Relaxed structures from a DFT study of interstitial F in amorphous Ga-Zn oxide (Ga:Zn = 5:1)

They can include metastable forms and reference structures, such as a clean host or a free molecule. Learned potentials proposed many of the starting structures, and made any amorphous part.

A periodic cell (FGa60O102Zn12, charge -1), relaxed in r2SCAN:
175
Lattice="12.8936 0 0 0 12.8936 0 0 0 12.8936" pbc="T T T"
O 5.936 0.138 0.052
O 1.988 2.819 0.121
O 9.265 1.024 0.175
O 11.856 2.504 0.167
O 0.509 4.981 0.195
O 3.691 11.778 0.161
Ga 7.428 1.189 0.294
Zn 7.094 7.539 0.35
O 0.243 7.573 0.412
O 1.048 0.044 0.454
Ga 5.199 5.062 0.641
Ga 12.272 9.365 0.605
O 3.431 8.958 0.696
Zn 10.074 12.237 0.824
Ga 2.323 4.478 0.885
O 11.559 11.079 1.013
O 7.853 9.29 1.147
O 5.509 6.94 1.203
O 10.679 8.378 1.203
O 8.84 3.795 1.328
O 11.119 5.859 1.311
Zn 2.299 1.344 1.397
Ga 4.827 12.372 1.451
F 3.981 3.756 1.591
O 0.852 10.116 1.588
Ga 0.031 6.3 1.767
Ga 0.198 11.892 1.799
Ga 12.183 2.16 1.932
O 7.136 1.547 2.114
O 6.334 4.743 2.075
Ga 2.462 9.433 2.131
O 8.742 11.898 2.239
O 11.578 0.431 2.254
Ga 10.125 4.671 2.268
O 3.838 0.719 2.4
Ga 7.444 3.353 2.45
O 1.571 5.349 2.389
O 0.978 2.181 2.698
Ga 8.444 10.125 2.703
O 11.338 3.459 2.932
Ga 10.487 7.547 2.933
O 5.817 11.89 2.925
Ga 5.862 6.51 3
O 2.029 8.008 3.211
O 3.482 10.461 3.234
Ga 7.735 0.151 3.288
O 12.28 7.24 3.39
O 9.541 5.966 3.479
O 1.051 12.331 3.518
Ga 2.569 6.302 3.581
O 9.57 8.972 3.661
O 4.272 5.822 3.809
O 6.049 8.308 3.752
Zn 5.257 10.089 3.863
Ga 10.927 0.252 3.962
Ga 4.727 0.354 4.037
Ga 0.97 1.119 4.221
O 9.284 1.066 4.153
O 7.731 3.359 4.254
O 7.915 10.706 4.434
O 6.656 5.971 4.635
Ga 0.64 8.042 4.582
Zn 2.293 11.032 4.647
O 4.681 2.155 4.718
Zn 11.933 3.336 4.731
O 0.588 9.906 4.704
O 6.649 0.432 4.808
O 12.125 1.359 4.951
Zn 8.466 5.192 4.973
O 1.594 6.459 5.12
O 10.903 11.731 5.065
Ga 6.407 2.486 5.3
O 3.689 12.402 5.32
Ga 4.874 5.378 5.549
Ga 6.528 7.727 5.454
Ga 9.099 9.504 5.473
Ga 9.252 2.209 5.632
O 1.845 1.891 5.697
O 10.216 3.788 5.735
Ga 12.077 10.482 5.693
O 5.816 10.197 5.877
Ga 7.112 11.609 5.959
Ga 3.585 2.697 6.138
O 12.779 4.29 6.143
O 3.155 4.486 6.091
O 8.18 7.985 6.164
O 10.834 9.172 6.158
O 5.631 3.913 6.412
Ga 1.475 5.221 6.436
O 5.104 6.98 6.491
O 2.992 9.827 6.459
O 7.693 2.464 6.603
O 0.361 8.112 6.591
O 8.604 10.765 6.85
O 8.172 5.289 6.925
Zn 11.197 12.884 6.895
Ga 11.195 4.72 7.049
O 9.702 1.09 7.095
O 10.66 6.49 7.107
Ga 3.741 12.744 7.129
Ga 4.647 9.922 7.275
O 12.361 11.377 7.305
Ga 1.16 1.512 7.394
Ga 11.616 8.047 7.423
Ga 1.871 8.769 7.419
O 6.835 12.822 7.385
O 4.034 1.618 7.574
Ga 8.864 6.786 7.734
O 1.949 12.726 7.672
Ga 6.944 4.223 7.788
Ga 8.089 1.241 8.033
O 12.362 1.215 8.042
O 2.818 7.381 8.087
O 1.044 5.459 8.184
O 4.625 11.545 8.195
Ga 4.69 6.957 8.363
Ga 8.593 10.086 8.523
Ga 0.81 11.576 8.533
O 1.783 2.773 8.573
O 5.3 8.717 8.57
O 11.475 4.276 8.836
O 6.064 5.55 8.835
O 8.848 8.313 8.802
O 1.401 9.878 8.874
O 7.362 2.826 8.994
Ga 6.287 12.168 9.047
O 11.881 8.438 9.146
Ga 0.461 3.949 9.226
O 7.076 10.551 9.445
Zn 3.383 1.96 9.545
O 9.002 5.858 9.507
Ga 2.076 6.316 9.507
O 8.121 0.242 9.627
O 10.026 10.805 9.576
Ga 12.269 1.024 9.871
O 3.854 6.052 9.875
O 5.564 0.618 10.104
Ga 10.434 5 10.229
O 0.426 12.421 10.183
O 4.743 3.166 10.296
Ga 5.764 9.375 10.315
Ga 6.364 2.257 10.43
Ga 5.175 4.934 10.396
Ga 10.916 9.336 10.357
O 12.801 2.633 10.56
Zn 8.414 7.335 10.586
Ga 0.973 9.303 10.598
Ga 9.415 12.289 10.563
O 1.098 4.969 10.658
O 10.691 0.769 10.773
O 1.375 7.529 10.756
O 3.025 0.557 10.972
O 5.02 10.952 11.013
O 4.334 8.523 11.197
O 9.749 3.732 11.378
O 11.339 6.234 11.371
O 7.127 8.629 11.456
O 2.028 10.555 11.457
Ga 4.659 12.689 11.543
O 9.76 8.58 11.586
O 12.313 9.629 11.558
Ga 1.68 12.373 11.701
Ga 0.289 6.365 11.78
O 6.168 5.136 11.941
O 7.168 2.584 12.038
Ga 10.303 2.144 12.064
Ga 3.702 10.072 12.127
O 8.946 11.437 12.121
Ga 0.437 3.316 12.175
Ga 8.437 9.727 12.336
Zn 8.103 4.429 12.374
O 8.592 6.404 12.617
Zn 3.85 7.37 12.619
O 3.503 5.548 12.842
Ga 10.345 7.016 12.818

A periodic cell (FGa60O102Zn12, charge -1), relaxed in HSE06:
175
Lattice="12.8936 0 0 0 12.8936 0 0 0 12.8936" pbc="T T T"
O 5.945 0.152 0.049
O 1.98 2.831 0.117
O 9.267 1.031 0.163
O 11.857 2.5 0.168
O 0.51 4.986 0.184
O 3.714 11.782 0.158
Ga 7.435 1.202 0.285
O 0.236 7.575 0.403
Zn 7.114 7.561 0.356
O 1.066 0.035 0.454
Ga 5.199 5.058 0.637
Ga 12.269 9.372 0.603
O 3.427 8.976 0.707
Zn 10.069 12.24 0.83
Ga 2.318 4.487 0.877
O 11.566 11.088 1.008
O 7.875 9.308 1.149
O 5.531 6.938 1.201
O 10.69 8.373 1.202
O 8.824 3.822 1.334
O 11.122 5.863 1.311
Zn 2.301 1.355 1.396
Ga 4.839 12.392 1.445
F 3.972 3.745 1.576
O 0.844 10.114 1.59
Ga 0.028 6.314 1.763
Ga 0.203 11.894 1.793
Ga 12.178 2.162 1.933
O 7.155 1.556 2.106
O 6.307 4.738 2.081
Ga 2.448 9.428 2.139
O 11.577 0.436 2.259
Ga 10.125 4.679 2.264
O 8.751 11.908 2.265
O 3.847 0.726 2.396
Ga 7.434 3.366 2.448
O 1.562 5.355 2.378
O 0.973 2.181 2.694
Ga 8.452 10.133 2.713
O 11.332 3.465 2.92
Ga 10.489 7.548 2.933
O 5.791 11.881 2.924
Ga 5.838 6.506 3.002
O 2.008 7.997 3.204
Ga 7.767 0.188 3.293
O 3.46 10.43 3.259
O 12.277 7.241 3.39
O 9.546 5.968 3.476
O 1.038 12.338 3.515
Ga 2.551 6.298 3.581
O 9.574 8.97 3.657
O 4.254 5.828 3.813
O 6.026 8.292 3.763
Zn 5.243 10.081 3.871
Ga 4.733 0.336 4.03
Ga 10.942 0.267 3.968
Ga 0.967 1.125 4.213
O 9.301 1.082 4.167
O 7.719 3.36 4.246
O 7.91 10.676 4.439
O 6.638 5.959 4.628
Ga 0.634 8.042 4.584
Zn 2.279 11.036 4.649
O 4.693 2.131 4.724
Zn 11.925 3.353 4.724
O 0.574 9.903 4.72
O 6.664 0.417 4.795
O 12.132 1.384 4.935
Zn 8.454 5.193 4.97
O 1.591 6.461 5.123
O 10.927 11.762 5.085
Ga 6.411 2.483 5.294
O 3.687 12.403 5.316
Ga 4.864 5.368 5.547
Ga 6.517 7.703 5.452
Ga 9.084 9.476 5.473
O 1.842 1.879 5.698
Ga 9.264 2.21 5.653
O 10.221 3.786 5.747
Ga 12.066 10.482 5.704
O 5.805 10.206 5.883
Ga 7.114 11.593 5.954
Ga 3.582 2.68 6.122
O 12.776 4.315 6.131
O 3.151 4.468 6.071
O 8.168 7.964 6.151
O 10.827 9.17 6.151
O 5.63 3.906 6.404
Ga 1.48 5.214 6.428
O 5.102 6.961 6.497
O 2.988 9.828 6.49
O 7.693 2.452 6.592
O 0.359 8.111 6.597
O 8.595 10.738 6.848
O 8.164 5.284 6.927
Zn 11.192 12.875 6.909
Ga 11.202 4.726 7.048
O 9.708 1.1 7.113
O 10.654 6.488 7.109
Ga 3.731 12.736 7.122
Ga 4.647 9.925 7.283
O 12.351 11.359 7.324
Ga 1.17 1.498 7.398
Ga 11.609 8.046 7.413
Ga 1.863 8.768 7.434
O 6.851 12.812 7.378
O 4.008 1.609 7.564
Ga 8.862 6.771 7.742
O 1.942 12.708 7.665
Ga 6.931 4.222 7.782
Ga 8.088 1.238 8.029
O 12.375 1.194 8.046
O 2.815 7.385 8.098
O 1.078 5.436 8.181
O 4.631 11.554 8.185
Ga 4.686 6.959 8.367
Ga 8.583 10.077 8.525
Ga 0.803 11.573 8.54
O 1.769 2.752 8.586
O 5.289 8.718 8.58
O 11.489 4.288 8.832
O 6.054 5.541 8.832
O 8.8 8.301 8.792
O 1.376 9.874 8.885
O 7.354 2.821 8.976
Ga 6.288 12.171 9.034
O 11.841 8.428 9.135
Ga 0.468 3.949 9.229
O 7.069 10.555 9.437
Zn 3.385 1.964 9.547
O 9.016 5.859 9.509
Ga 2.08 6.313 9.51
O 8.128 0.243 9.621
O 10.01 10.797 9.58
Ga 12.28 1.028 9.874
O 3.857 6.051 9.874
O 5.578 0.614 10.104
Ga 10.441 4.998 10.226
O 0.442 12.432 10.187
O 4.752 3.165 10.286
Ga 5.769 9.381 10.321
Ga 6.369 2.255 10.418
Ga 5.173 4.931 10.392
Ga 10.925 9.346 10.358
O 12.793 2.64 10.565
Zn 8.431 7.347 10.588
Ga 0.989 9.306 10.615
Ga 9.416 12.291 10.558
O 1.096 4.976 10.652
O 1.36 7.528 10.743
O 10.699 0.764 10.767
O 3.04 0.556 10.979
O 5.019 10.953 11.01
O 4.358 8.53 11.225
O 9.762 3.728 11.372
O 11.339 6.229 11.373
O 7.14 8.65 11.461
O 2.043 10.558 11.46
Ga 4.672 12.687 11.54
O 9.771 8.591 11.587
O 12.322 9.635 11.553
Ga 1.697 12.375 11.701
Ga 0.286 6.368 11.774
O 6.159 5.121 11.94
O 7.175 2.582 12.02
Ga 10.313 2.139 12.053
Ga 3.714 10.077 12.135
O 8.959 11.441 12.117
Ga 0.43 3.321 12.179
Ga 8.45 9.735 12.335
Zn 8.112 4.433 12.365
O 8.6 6.415 12.608
Zn 3.888 7.387 12.662
Ga 10.353 7.016 12.816
O 3.508 5.565 12.866
